Relaxed point defects in Ba8As2S5 (I4/mmm)

Each is one defect in a periodic cell, named by the atoms that it adds and removes. Nearby atoms may have rearranged, and its site needn't be the most stable one. Unless it was free, the lattice is the bulk crystal's, which may come from another functional.

One S vacancy (As8Ba32S19), relaxed in r2SCAN+rVV10:
59
Lattice="9.1534 -9.1534 0 0 -18.3068 0 18.3068 -18.3068 -13.062" pbc="T T T"
S 22.891 -41.182 -13.052
As 22.886 -27.463 -13.053
Ba 25.119 -25.117 -13.053
As 18.304 -22.881 -13.053
Ba 20.65 -20.648 -13.053
As 22.855 -36.576 -13.016
As 18.344 -32.065 -13.016
Ba 23.046 -31.874 -9.967
Ba 22.854 -22.913 -9.951
S 20.587 -38.866 -9.785
S 16.055 -34.333 -9.785
Ba 18.186 -31.916 -9.796
S 20.603 -29.785 -9.808
S 16.018 -29.748 -9.796
Ba 13.85 -27.581 -9.796
Ba 22.857 -27.434 -9.796
S 15.982 -25.164 -9.808
S 20.595 -25.172 -9.796
Ba 18.333 -22.909 -9.796
S 16.018 -20.595 -9.796
Ba 18.337 -27.43 -9.642
Ba 18.144 -18.47 -9.626
As 18.335 -32.074 -6.576
As 13.693 -27.432 -6.576
Ba 16.101 -29.666 -6.497
S 18.299 -27.468 -6.541
Ba 16.071 -25.226 -6.54
As 18.304 -22.881 -6.54
Ba 11.387 -20.542 -6.54
Ba 16.071 -20.543 -6.482
As 13.733 -18.31 -6.54
S 18.301 -18.312 -6.528
Ba 11.359 -16.101 -6.519
Ba 16.091 -16.104 -6.522
Ba 11.356 -11.369 -6.522
Ba 11.351 -25.262 -6.29
Ba 9.173 -18.287 -3.427
Ba 9.115 -9.192 -3.388
S 11.448 -29.741 -3.26
S 6.873 -25.165 -3.26
S 11.442 -25.172 -3.265
Ba 9.127 -22.857 -3.265
S 6.865 -20.595 -3.265
S 11.435 -20.603 -3.271
Ba 4.603 -18.333 -3.265
Ba 13.72 -18.297 -3.265
S 6.857 -16.025 -3.271
S 11.442 -16.018 -3.265
Ba 9.163 -13.74 -3.265
S 6.865 -11.442 -3.265
Ba 4.615 -13.692 -3.143
Ba 4.557 -4.596 -3.104
Ba 2.379 -15.928 -0.241
Ba 6.782 -20.678 -0.034
Ba 6.792 -15.932 -0.009
S 4.582 -13.725 -0.003
Ba 2.374 -11.514 -0.009
Ba 6.813 -11.494 -0.049
Ba 2.371 -6.782 -0.012
